Relaxed structures from a DFT study of S substituting for Al at the coincidence interface of Al3Sc(111) with Ti-terminated TiN(111)

They can include metastable forms and reference structures, such as a clean host or a free molecule. Learned potentials proposed many of the starting structures, and made any amorphous part.

A periodic cell (Al53N36SSc18Ti48), relaxed in r2SCAN with the first 36 atoms held:
156
Lattice="8.6688 5.0049 0 -8.6688 5.0049 0 0 0 23.9776" pbc="T T T"
N -1.446 0.846 19.349
N 1.444 0.838 19.344
N -2.883 3.336 19.349
N -0.008 3.336 19.349
N 2.896 3.336 19.349
N 5.771 3.336 19.349
N -1.446 5.843 19.344
N 4.334 5.843 19.344
N -4.335 5.851 19.349
N 1.444 5.851 19.349
N 0.007 8.341 19.349
N 2.882 8.341 19.349
Ti 0.006 0.008 20.512
Ti 1.444 2.498 20.512
Ti -5.787 5.013 20.512
Ti -2.884 5.012 20.512
Ti -0.008 5.012 20.512
Ti 2.896 5.012 20.512
Ti 5.772 5.012 20.512
Ti -1.446 7.503 20.512
Ti 4.334 7.503 20.512
Ti -1.446 2.506 20.576
Ti 4.334 2.506 20.576
Ti 1.444 7.511 20.576
Al 0.046 1.645 22.808
Al 2.842 1.645 22.808
Al -7.225 4.228 22.808
Al -1.446 4.228 22.808
Al 4.334 4.228 22.808
Al -2.844 6.65 22.808
Al -0.047 6.65 22.808
Al 5.732 6.65 22.808
Al 2.936 6.65 22.808
Sc -4.335 4.174 23
Sc 1.444 4.174 23
Sc 7.223 4.174 23
Al 0.013 0.018 1.292
Sc -1.45 2.507 1.28
Al 1.438 2.484 1.291
Sc 4.329 2.509 1.279
Al -5.803 5.023 1.294
Al -2.879 5.024 1.294
Al -0.026 5.024 1.29
Al 2.903 5.025 1.291
Al 5.755 5.022 1.294
Al -1.452 7.492 1.293
Sc 1.44 7.515 1.279
Al 4.329 7.491 1.292
Sc 1.431 0.842 3.643
Sc -1.459 5.851 3.642
Sc 4.324 5.852 3.644
Al -1.46 0.843 3.661
Al -2.899 3.347 3.666
Al -0.02 3.344 3.658
Al 2.885 3.343 3.661
Al 5.76 3.343 3.667
Al -5.791 3.351 3.661
Al -4.346 5.858 3.666
Al 1.432 5.859 3.657
Al -0.01 8.351 3.666
Al -2.904 1.683 6.028
Al -0.02 1.68 6.021
Al 2.886 1.691 6.015
Al -7.239 4.183 6.028
Sc -4.353 4.187 6.045
Al -1.471 4.184 6.016
Sc 1.412 4.196 5.999
Al 4.317 4.17 6.015
Sc 7.205 4.186 6.045
Al -2.917 6.694 6.029
Al -0.021 6.697 6.015
Al 2.874 6.692 6.021
Al 1.401 2.532 8.296
Al 2.849 5.035 8.296
Al -4.346 2.536 8.413
Sc -1.451 2.516 8.405
Al -5.781 5.025 8.403
Al -2.926 5.007 8.383
Al -0.016 5.019 8.366
Al 5.765 5.003 8.403
Al 8.641 5.007 8.412
Al -1.461 7.548 8.384
Sc 1.435 7.515 8.404
Sc 4.289 2.533 8.477
Sc 1.508 0.991 10.662
Sc 4.235 5.714 10.664
Sc -1.476 5.863 10.655
Al -2.957 3.315 10.871
Al -5.758 3.359 10.868
Al -0.074 3.418 10.854
Al -4.289 5.703 10.873
Al 7.22 5.816 10.867
Al 1.342 5.871 10.853
Al -2.744 8.378 10.873
Al -0.01 8.418 10.871
S 2.82 3.383 11.302
Ti -1.436 2.508 13.113
Ti 4.323 2.514 13.091
Ti 1.447 7.504 13.114
Ti 0.003 0.014 13.159
Ti 1.456 2.53 13.179
Ti -5.777 4.992 13.17
Ti -2.891 4.999 13.169
Ti -0.008 5.013 13.178
Ti 2.875 4.989 13.179
Ti 5.795 5.016 13.169
Ti -1.436 7.518 13.169
Ti 4.328 7.503 13.159
N -2.883 1.677 14.332
N -0.006 1.676 14.335
N 2.899 1.676 14.333
N -4.333 4.17 14.331
N -1.445 4.163 14.336
N 4.336 4.165 14.333
N 7.229 4.176 14.331
N -2.888 6.676 14.318
N 0.01 6.683 14.336
N 2.884 6.68 14.335
N 1.444 9.171 14.331
N 1.442 4.176 14.352
Ti 1.448 0.835 15.56
Ti -5.775 3.344 15.565
Ti -2.892 3.339 15.564
Ti 0 3.339 15.569
Ti 2.891 3.339 15.579
Ti -4.331 5.84 15.559
Ti -1.441 5.84 15.56
Ti 1.446 5.843 15.569
Ti 4.337 5.84 15.56
Ti 7.223 5.837 15.564
Ti -2.885 8.342 15.559
Ti -0.001 8.348 15.564
N 0.001 0.005 16.839
N -4.335 2.504 16.839
N -1.445 2.506 16.842
N 1.446 2.506 16.843
N 4.336 2.505 16.839
N -5.777 5.008 16.84
N -2.89 5.008 16.84
N 0 5.008 16.844
N 2.89 5.008 16.843
N 5.781 5.007 16.84
N -1.445 7.512 16.84
N 1.445 7.511 16.842
Ti -2.892 1.672 18.117
Ti 0.002 1.672 18.116
Ti 2.888 1.669 18.118
Ti -7.225 4.176 18.117
Ti -4.336 4.174 18.12
Ti -1.447 4.178 18.119
Ti 1.444 4.176 18.123
Ti 4.336 4.177 18.118
Ti 7.224 4.175 18.121
Ti -2.889 6.677 18.115
Ti -0.004 6.677 18.118
Ti 2.891 6.675 18.116

A periodic cell (Al53N36SSc18Ti48), relaxed in r2SCAN with the first 36 atoms held:
156
Lattice="8.6688 5.0049 0 -8.6688 5.0049 0 0 0 23.9776" pbc="T T T"
N -1.446 0.846 19.349
N 1.444 0.838 19.344
N -2.883 3.336 19.349
N -0.008 3.336 19.349
N 2.896 3.336 19.349
N 5.771 3.336 19.349
N -1.446 5.843 19.344
N 4.334 5.843 19.344
N -4.335 5.851 19.349
N 1.444 5.851 19.349
N 0.007 8.341 19.349
N 2.882 8.341 19.349
Ti 0.006 0.008 20.512
Ti 1.444 2.498 20.512
Ti -5.787 5.013 20.512
Ti -2.884 5.012 20.512
Ti -0.008 5.012 20.512
Ti 2.896 5.012 20.512
Ti 5.772 5.012 20.512
Ti -1.446 7.503 20.512
Ti 4.334 7.503 20.512
Ti -1.446 2.506 20.576
Ti 4.334 2.506 20.576
Ti 1.444 7.511 20.576
Al 0.046 1.645 22.808
Al 2.842 1.645 22.808
Al -7.225 4.228 22.808
Al -1.446 4.228 22.808
Al 4.334 4.228 22.808
Al -2.844 6.65 22.808
Al -0.047 6.65 22.808
Al 5.732 6.65 22.808
Al 2.936 6.65 22.808
Sc -4.335 4.174 23
Sc 1.444 4.174 23
Sc 7.223 4.174 23
Al 0 0.032 1.297
Sc -1.465 2.518 1.284
Al 1.427 2.5 1.305
Sc 4.316 2.517 1.283
Al -5.817 5.032 1.297
Al -2.892 5.031 1.293
Al -0.032 5.028 1.298
Al 2.884 5.027 1.306
Al 5.74 5.03 1.297
Al -1.464 7.501 1.292
Sc 1.425 7.523 1.284
Al 4.31 7.496 1.298
Sc -1.485 5.867 3.643
Al -1.474 0.879 3.675
Sc 1.411 0.862 3.659
Al -2.938 3.354 3.651
Al -0.024 3.369 3.68
Al 2.845 3.366 3.69
Al 5.73 3.361 3.674
Al -4.376 5.877 3.674
Al 1.409 5.852 3.68
Sc 4.297 5.861 3.66
Al -0.035 8.382 3.651
Al 2.84 8.353 3.676
Al -2.926 1.702 6.046
Al 2.857 1.706 6.029
Sc -4.388 4.186 6.039
Al -1.558 4.202 5.954
Al 4.289 4.19 6.029
Sc 7.188 4.219 6.04
Al -2.939 6.708 6.03
Al -0.077 6.763 5.953
Al 1.403 9.197 6.046
Al -0.027 1.716 6.051
Al 2.839 6.681 6.05
Sc 1.349 4.232 6.164
S -0.291 5.172 8.089
Al -0.031 0.017 8.4
Al -4.362 2.531 8.401
Al 1.468 2.493 8.44
Sc 4.313 2.519 8.42
Sc -1.399 2.641 8.41
Al -5.838 4.988 8.391
Al -3.064 5.029 8.365
Al 2.916 4.998 8.44
Al 5.77 5.073 8.393
Sc 1.35 7.405 8.41
Al -1.547 7.659 8.367
Sc -1.358 5.795 10.495
Sc -7.221 5.838 10.694
Sc 4.342 5.847 10.694
Al 0.085 3.333 10.919
Al -5.731 3.374 10.857
Al -2.897 3.39 10.862
Al 2.865 3.356 10.895
Al -4.305 5.796 10.881
Al 1.495 5.775 10.919
Al 7.22 5.785 10.855
Al -2.833 8.345 10.882
Al -0.045 8.329 10.863
Ti -1.439 2.488 13.114
Ti 0.014 5.001 13.149
Ti -4.326 7.507 13.122
Ti 1.463 7.516 13.114
Ti -4.319 2.511 13.159
Ti 1.455 2.507 13.184
Ti -5.759 5.006 13.169
Ti -2.877 5.002 13.156
Ti 2.895 5.001 13.184
Ti 5.792 4.993 13.169
Ti -1.432 7.505 13.156
Ti 0.003 9.999 13.16
N -2.878 1.668 14.332
N 0 1.668 14.334
N -7.214 4.167 14.331
N -4.321 4.172 14.33
N -1.435 4.16 14.323
N 1.448 4.173 14.338
N 4.345 4.161 14.338
N -5.762 6.676 14.339
N -2.885 6.675 14.323
N 0.017 6.677 14.324
N 2.894 6.68 14.334
N -1.436 9.17 14.33
Ti -1.437 0.829 15.562
Ti -5.768 3.338 15.562
Ti -2.886 3.337 15.561
Ti 0.006 3.341 15.562
Ti 2.894 3.337 15.571
Ti -7.218 5.837 15.562
Ti -4.323 5.837 15.561
Ti -1.437 5.838 15.551
Ti 1.448 5.837 15.562
Ti 4.342 5.84 15.562
Ti -2.879 8.339 15.562
Ti 0.005 8.343 15.561
N -4.329 2.505 16.841
N -1.442 2.502 16.839
N 1.447 2.504 16.842
N -8.666 5.005 16.841
N -5.774 5.007 16.84
N -2.884 5.006 16.838
N 0.003 5.007 16.838
N 2.893 5.007 16.842
N 5.783 5.005 16.84
N -4.33 7.509 16.842
N -1.44 7.507 16.838
N 1.45 7.51 16.84
Ti -2.89 1.671 18.117
Ti 0.003 1.669 18.116
Ti 2.889 1.67 18.118
Ti -7.223 4.176 18.118
Ti -4.333 4.174 18.12
Ti -1.444 4.176 18.116
Ti 1.445 4.174 18.122
Ti 4.335 4.176 18.118
Ti 7.225 4.174 18.121
Ti -2.886 6.675 18.116
Ti -0.001 6.675 18.116
Ti 2.893 6.676 18.117

A slab (Al53N36SSc18Ti48, net moment 6.9 μB), relaxed in r2SCAN with the first 36 atoms held:
156
Lattice="8.6688 5.0049 0 -8.6688 5.0049 0 0 0 34.71" pbc="T T F"
N -1.446 0.846 12.681
N 1.444 0.838 12.676
N -2.883 3.336 12.681
N -0.008 3.336 12.681
N 2.896 3.336 12.681
N 5.771 3.336 12.681
N -1.446 5.843 12.676
N 4.333 5.843 12.676
N -4.336 5.851 12.681
N 1.444 5.851 12.681
N 0.006 8.341 12.681
N 2.881 8.341 12.681
Ti 0.006 0.007 13.844
Ti 1.444 2.498 13.844
Ti -5.787 5.012 13.844
Ti -2.884 5.012 13.844
Ti -0.008 5.012 13.844
Ti 2.895 5.012 13.844
Ti 5.772 5.012 13.844
Ti -1.446 7.503 13.844
Ti 4.333 7.503 13.844
Ti -1.446 2.506 13.908
Ti 4.334 2.506 13.908
Ti 1.444 7.511 13.908
Al 0.046 1.645 16.14
Al 2.842 1.645 16.14
Al -7.225 4.228 16.14
Al -1.446 4.228 16.14
Al 4.334 4.228 16.14
Al -2.844 6.65 16.14
Al -0.048 6.65 16.14
Al 5.732 6.65 16.14
Al 2.935 6.65 16.14
Sc -4.336 4.174 16.332
Sc 1.444 4.174 16.332
Sc 7.223 4.174 16.332
S 2.889 3.341 4.73
Ti 0.004 0.004 6.503
Ti -1.441 2.507 6.505
Ti 1.45 2.508 6.485
Ti 4.329 2.507 6.488
Ti -5.779 4.982 6.502
Ti -2.894 5.009 6.503
Ti -0.021 5.019 6.501
Ti 2.889 5.001 6.485
Ti 5.8 5.019 6.501
Ti -1.448 7.512 6.503
Ti 1.445 7.505 6.505
Ti 4.334 7.505 6.503
N 2.889 1.668 7.646
N 1.441 4.176 7.645
N 4.337 4.176 7.645
N -2.889 1.671 7.669
N -0.016 1.663 7.666
N -7.224 4.173 7.669
N -4.335 4.173 7.668
N -1.446 4.174 7.668
N 7.224 4.174 7.668
N -2.875 6.668 7.666
N -0.001 6.676 7.668
N 2.889 6.694 7.666
Ti -1.445 0.837 8.896
Ti 1.444 0.842 8.89
Ti -5.78 3.339 8.896
Ti -2.89 3.34 8.895
Ti 0.004 3.337 8.893
Ti 2.889 3.34 8.883
Ti 5.775 3.337 8.893
Ti -4.335 5.847 8.893
Ti -1.446 5.842 8.893
Ti 1.448 5.84 8.893
Ti 4.329 5.84 8.89
Ti -0.001 8.345 8.895
N -0.001 0.003 10.174
N -4.335 2.506 10.174
N -1.445 2.506 10.176
N 1.445 2.507 10.171
N 4.332 2.507 10.173
N -5.779 5.01 10.174
N -2.892 5.008 10.174
N 0.002 5.007 10.174
N 2.888 5.006 10.171
N 5.777 5.007 10.174
N -1.446 7.513 10.174
N 1.444 7.51 10.176
Ti 2.887 1.672 11.449
Ti 4.332 4.176 11.449
Ti -2.893 1.67 11.451
Ti 0 1.671 11.452
Ti -7.225 4.178 11.451
Ti -4.336 4.176 11.452
Ti -1.444 4.176 11.451
Ti 1.445 4.174 11.45
Ti 7.221 4.174 11.452
Ti -2.889 6.676 11.451
Ti -0.002 6.675 11.451
Ti 2.89 6.677 11.452
Al 0.018 0.017 18.608
Sc -1.445 2.507 18.59
Al 1.444 2.485 18.609
Sc 4.333 2.507 18.597
Al -5.797 5.021 18.61
Al -2.873 5.021 18.609
Al -0.018 5.02 18.613
Al 2.906 5.021 18.609
Al 5.761 5.021 18.611
Al -1.446 7.489 18.608
Sc 1.445 7.511 18.589
Al 4.333 7.488 18.607
Al -1.448 0.847 20.98
Sc 1.444 0.844 20.965
Al -5.785 3.344 20.98
Al -2.893 3.344 20.978
Al -0.006 3.342 20.986
Al 2.89 3.343 20.991
Al 5.769 3.344 20.991
Sc -1.452 5.849 20.967
Sc 4.331 5.845 20.965
Al -4.339 5.855 20.988
Al 1.444 5.853 20.985
Al -0.002 8.352 20.979
Al -2.897 1.676 23.338
Al -7.227 4.186 23.339
Al -1.456 4.177 23.332
Al -0.004 6.694 23.333
Al 0.008 1.676 23.353
Al 2.891 1.686 23.357
Sc -4.341 4.179 23.352
Sc 1.433 4.188 23.359
Al 4.328 4.174 23.358
Sc 7.222 4.188 23.353
Al -2.898 6.688 23.365
Al 2.895 6.677 23.354
Sc -1.461 2.509 25.659
Al -5.773 5.024 25.743
Al -2.912 4.991 25.73
Al -0.01 5.02 25.718
Al 5.774 5.007 25.742
Sc 1.441 7.534 25.662
Al -1.435 7.553 25.731
Sc 4.319 2.523 25.769
Al -4.34 2.552 25.768
Al 1.425 2.552 25.754
Al 2.848 5.012 25.758
Al 8.637 5.004 25.767
Sc -1.433 5.847 28.022
Sc 1.486 0.883 28.058
Al -0.043 3.37 28.145
Al -4.278 5.674 28.1
Sc 4.324 5.8 28.058
Al 1.407 5.878 28.148
Al -2.707 8.396 28.102
Al -1.412 0.845 28.225
Al -2.894 3.316 28.204
Al 2.91 8.328 28.226
Al 0.027 8.374 28.2

A slab (Al53N36SSc18Ti48, net moment 7.5 μB), relaxed in r2SCAN with the first 36 atoms held:
156
Lattice="8.6688 5.0049 0 -8.6688 5.0049 0 0 0 34.71" pbc="T T F"
N -1.446 0.846 12.681
N 1.444 0.838 12.676
N -2.883 3.336 12.681
N -0.008 3.336 12.681
N 2.896 3.336 12.681
N 5.771 3.336 12.681
N -1.446 5.843 12.676
N 4.333 5.843 12.676
N -4.336 5.851 12.681
N 1.444 5.851 12.681
N 0.006 8.341 12.681
N 2.881 8.341 12.681
Ti 0.006 0.007 13.844
Ti 1.444 2.498 13.844
Ti -5.787 5.012 13.844
Ti -2.884 5.012 13.844
Ti -0.008 5.012 13.844
Ti 2.895 5.012 13.844
Ti 5.772 5.012 13.844
Ti -1.446 7.503 13.844
Ti 4.333 7.503 13.844
Ti -1.446 2.506 13.908
Ti 4.334 2.506 13.908
Ti 1.444 7.511 13.908
Al 0.046 1.645 16.14
Al 2.842 1.645 16.14
Al -7.225 4.228 16.14
Al -1.446 4.228 16.14
Al 4.334 4.228 16.14
Al -2.844 6.65 16.14
Al -0.048 6.65 16.14
Al 5.732 6.65 16.14
Al 2.935 6.65 16.14
Sc -4.336 4.174 16.332
Sc 1.444 4.174 16.332
Sc 7.223 4.174 16.332
Ti 0 0.002 6.499
Ti -4.335 2.505 6.499
Ti -1.445 2.505 6.501
Ti 1.445 2.505 6.499
Ti 4.334 2.505 6.501
Ti -5.78 5.007 6.499
Ti -2.89 5.007 6.499
Ti 0 5.007 6.499
Ti 2.889 5.007 6.499
Ti 5.779 5.007 6.499
Ti -1.445 7.51 6.499
Ti 1.445 7.51 6.501
N -2.89 1.672 7.663
N -0.001 1.672 7.663
N 2.889 1.672 7.662
N -7.225 4.174 7.663
N -4.335 4.174 7.662
N -1.445 4.174 7.662
N 1.444 4.174 7.662
N 4.334 4.174 7.662
N 7.223 4.174 7.662
N -2.89 6.677 7.663
N -0.001 6.677 7.663
N 2.889 6.677 7.663
Ti -1.446 0.837 8.893
Ti 1.444 0.837 8.891
Ti -5.78 3.34 8.893
Ti -2.891 3.34 8.893
Ti -0.001 3.34 8.893
Ti 2.889 3.34 8.893
Ti 5.779 3.34 8.893
Ti -4.335 5.842 8.893
Ti -1.445 5.842 8.891
Ti 1.444 5.842 8.893
Ti 4.334 5.842 8.891
Ti -0.001 8.345 8.894
N -0.002 0.003 10.173
N -4.335 2.507 10.173
N -1.446 2.506 10.175
N 1.444 2.507 10.173
N 4.334 2.506 10.175
N -5.779 5.008 10.173
N -2.891 5.008 10.173
N 0 5.008 10.173
N 2.888 5.008 10.173
N 5.779 5.008 10.173
N -1.446 7.512 10.173
N 1.444 7.511 10.175
Ti -2.892 1.672 11.452
Ti 0 1.671 11.452
Ti 2.887 1.671 11.452
Ti -7.225 4.176 11.452
Ti -4.335 4.175 11.453
Ti -1.446 4.176 11.452
Ti 1.444 4.175 11.453
Ti 4.333 4.176 11.452
Ti 7.223 4.175 11.453
Ti -2.89 6.676 11.451
Ti -0.002 6.676 11.452
Ti 2.89 6.676 11.452
Al 0.014 0.017 18.609
Sc -1.446 2.507 18.59
Al 1.442 2.483 18.607
Sc 4.332 2.508 18.595
Al -5.799 5.022 18.61
Al -2.877 5.022 18.61
Al -0.024 5.024 18.608
Al 2.907 5.024 18.606
Al 5.76 5.021 18.61
Al -1.449 7.492 18.61
Sc 1.443 7.513 18.589
Al 4.332 7.492 18.607
Al -1.454 0.843 20.979
Sc 1.438 0.842 20.964
Al -2.898 3.348 20.98
Al -0.013 3.342 20.982
Al 2.892 3.341 20.986
Al 5.763 3.343 20.991
Al -5.785 3.35 20.978
Sc 4.331 5.85 20.963
Al -4.343 5.859 20.99
Sc -1.457 5.852 20.966
Al 1.44 5.856 20.981
Al -0.009 8.352 20.981
Al -2.902 1.676 23.348
Al 2.891 1.688 23.347
Al -1.458 4.183 23.335
Sc 1.432 4.187 23.335
Al 4.326 4.173 23.347
Al -0.011 6.691 23.336
Al -0.002 1.676 23.35
Al -7.231 4.19 23.351
Sc -4.344 4.182 23.356
Sc 7.217 4.187 23.357
Al -2.907 6.692 23.375
Al 2.892 6.683 23.352
Sc -1.463 2.517 25.668
Al 1.4 2.52 25.692
Al -2.903 5.017 25.728
Al 0.017 5.004 25.705
Al 2.862 5.05 25.695
Al -1.453 7.531 25.729
Sc 1.432 7.533 25.671
Sc 4.278 2.546 25.803
Al -4.337 2.551 25.796
Al -5.754 5.013 25.756
Al 5.794 4.997 25.756
Al 8.638 5 25.794
Sc -1.338 5.791 28.006
Sc 1.585 0.947 28.065
Sc 4.317 5.681 28.065
Al -5.699 3.337 28.245
Al -0.019 3.334 28.16
Al -4.153 5.667 28.174
Al 7.276 5.79 28.244
Al 1.448 5.876 28.165
Al -2.639 8.288 28.179
Al -2.855 3.236 28.253
Al 0.114 8.378 28.251
S 3.634 2.919 28.474
